Relaxed structures from a DFT study of F on S's site in free-standing monolayer 2H-WS2

They can include metastable forms and reference structures, such as a clean host or a free molecule. Learned potentials proposed many of the starting structures, and made any amorphous part.

A slab (FS71W36, net moment 1 μB), relaxed in rev-vdW-DF2:
108
Lattice="19.0394 0 0 -9.5197 16.4886 0 0 0 19" pbc="T T F"
S -0.001 1.831 7.945
S 3.222 1.825 7.87
S 6.367 1.831 7.937
S 1.604 4.625 7.87
S 4.778 4.591 7.93
S -0.009 7.325 7.95
S 3.182 7.346 7.936
S -4.766 15.566 7.95
S 9.527 1.833 7.958
S 12.694 1.835 7.962
S 15.869 1.847 7.953
S -1.608 4.545 7.956
S 7.947 4.584 7.955
S 11.114 4.584 7.97
S 14.281 4.581 7.975
S -3.177 7.315 7.976
S 6.357 7.338 7.955
S 9.528 7.333 7.972
S 12.696 7.329 7.98
S -4.765 10.074 7.98
S -1.594 10.072 7.967
S 1.583 10.079 7.954
S 4.764 10.082 7.958
S 7.94 10.081 7.97
S 11.108 10.079 7.98
S -6.36 12.828 7.977
S -3.181 12.82 7.967
S -0.004 12.822 7.961
S 3.172 12.825 7.958
S 6.349 12.824 7.962
S 9.521 12.825 7.976
S -7.974 15.572 7.957
S -1.586 15.569 7.955
S 1.586 15.572 7.958
S 4.76 15.573 7.954
S 7.948 15.567 7.954
W 1.644 2.781 9.377
W 3.153 0.021 9.5
W 6.343 0.005 9.52
W 9.518 -0.001 9.532
W 12.694 0 9.533
W 15.873 0.004 9.524
W 19.018 0.02 9.527
W 4.767 2.747 9.492
W 7.935 2.749 9.527
W 11.108 2.747 9.54
W 14.279 2.745 9.542
W 17.46 2.719 9.527
W 0.008 5.468 9.5
W 3.175 5.503 9.492
W 6.352 5.499 9.521
W 9.523 5.497 9.542
W -1.585 8.235 9.539
W 1.589 8.238 9.52
W 4.761 8.245 9.527
W 7.935 8.247 9.542
W -3.175 10.992 9.547
W -0.002 10.989 9.535
W 3.172 10.991 9.532
W 6.346 10.994 9.54
W -4.767 13.746 9.539
W -1.591 13.741 9.535
W 1.585 13.74 9.533
W 4.76 13.741 9.533
W 7.929 13.741 9.542
W -3.164 5.478 9.553
W 12.696 5.495 9.552
W -4.757 8.239 9.555
W 11.109 8.246 9.554
W -6.35 10.998 9.555
W 9.52 10.996 9.553
W -7.944 13.757 9.553
F -0.287 1.668 10.904
S 3.118 1.86 11.045
S 1.582 4.518 11.044
S 6.332 1.837 11.092
S 9.515 1.83 11.109
S 12.691 1.826 11.115
S 15.875 1.827 11.106
S -1.547 4.539 11.104
S 4.752 4.576 11.074
S 7.927 4.578 11.106
S 11.104 4.576 11.121
S 14.284 4.571 11.126
S -3.161 7.316 11.123
S 0.011 7.297 11.089
S 3.17 7.313 11.092
S 6.342 7.324 11.106
S 9.517 7.327 11.122
S 12.695 7.326 11.13
S -4.758 10.078 11.127
S -1.582 10.069 11.115
S 1.587 10.065 11.104
S 4.755 10.073 11.108
S 7.928 10.077 11.121
S 11.105 10.08 11.13
S -6.351 12.841 11.123
S -3.177 12.832 11.116
S -0.001 12.823 11.109
S 3.172 12.824 11.107
S 6.34 12.826 11.115
S 9.514 12.833 11.126
S -7.949 15.628 11.104
S -4.781 15.598 11.09
S -1.596 15.578 11.104
S 1.585 15.572 11.107
S 4.766 15.576 11.104
S 7.933 15.583 11.106

A slab (FS71W36, charge -1), relaxed in rev-vdW-DF2:
108
Lattice="19.0394 0 0 -9.5197 16.4886 0 0 0 19" pbc="T T F"
S -0.014 1.824 7.84
S 3.21 1.822 7.85
S 1.596 4.616 7.849
S 6.363 1.829 7.922
S 4.778 4.59 7.912
S 7.948 4.584 7.947
S -0.012 7.328 7.934
S 3.179 7.344 7.922
S 6.358 7.339 7.947
S 1.582 10.08 7.945
S -4.766 15.562 7.934
S -1.585 15.567 7.945
S 4.768 15.577 7.95
S 9.528 1.833 7.951
S 12.699 1.833 7.956
S 15.905 1.856 7.981
S -1.601 4.519 7.967
S 11.117 4.584 7.969
S 14.286 4.582 7.975
S -3.174 7.304 7.979
S 9.53 7.335 7.97
S 12.698 7.329 7.982
S -4.766 10.073 7.981
S -1.597 10.071 7.963
S 4.765 10.083 7.951
S 7.942 10.084 7.969
S 11.109 10.081 7.983
S -6.368 12.836 7.98
S -3.183 12.819 7.963
S -0.005 12.822 7.952
S 3.174 12.826 7.951
S 6.351 12.829 7.956
S 9.524 12.83 7.976
S -7.993 15.591 7.968
S 1.589 15.572 7.951
S 7.973 15.594 7.981
W 1.58 2.744 9.331
W 3.161 0.027 9.482
W 6.34 0.004 9.507
W 9.517 -0.001 9.523
W 15.871 0.002 9.531
W -0.003 0.127 9.546
W -1.479 2.682 9.546
W 4.757 2.748 9.47
W 7.931 2.746 9.517
W 11.109 2.743 9.534
W 14.275 2.75 9.538
W 0.017 5.472 9.481
W 3.171 5.493 9.469
W 6.348 5.497 9.508
W 9.522 5.496 9.537
W -1.581 8.232 9.534
W 1.587 8.237 9.506
W 4.757 8.243 9.516
W 7.934 8.247 9.537
W -3.175 10.992 9.544
W -0.002 10.989 9.527
W 3.171 10.991 9.523
W 6.343 10.997 9.535
W -1.591 13.741 9.528
W 1.584 13.739 9.525
W 4.76 13.744 9.528
W 7.932 13.736 9.539
W -4.767 13.751 9.534
W 3.177 16.487 9.528
W 12.7 5.492 9.552
W 15.875 5.467 9.556
W -4.753 8.238 9.556
W 11.11 8.246 9.554
W -6.348 11.002 9.556
W 9.52 11.001 9.553
W 11.086 13.763 9.556
S 3.083 1.866 11.014
S 1.57 4.485 11.013
S 6.318 1.838 11.076
S 9.51 1.829 11.099
S 12.692 1.823 11.111
S 15.886 1.832 11.093
S -1.517 4.526 11.102
S 4.742 4.57 11.055
S 7.921 4.576 11.095
S 11.104 4.573 11.116
S 14.287 4.566 11.129
S -3.153 7.309 11.121
S 0.017 7.292 11.079
S 3.164 7.3 11.076
S 6.336 7.32 11.095
S 9.514 7.325 11.117
S 12.697 7.324 11.13
S -4.756 10.079 11.126
S -1.579 10.068 11.109
S 1.587 10.062 11.093
S 4.752 10.07 11.099
S 7.925 10.078 11.116
S 11.105 10.082 11.13
S -3.176 12.835 11.11
S -0.002 12.823 11.101
S 3.171 12.823 11.098
S 6.338 12.829 11.112
S 9.511 12.839 11.129
S -6.353 12.852 11.121
S -4.783 15.605 11.079
S -1.599 15.58 11.093
S 1.584 15.571 11.098
S 4.764 15.575 11.105
S 7.943 15.59 11.093
S -7.945 15.661 11.102
F -0.437 1.581 11.16
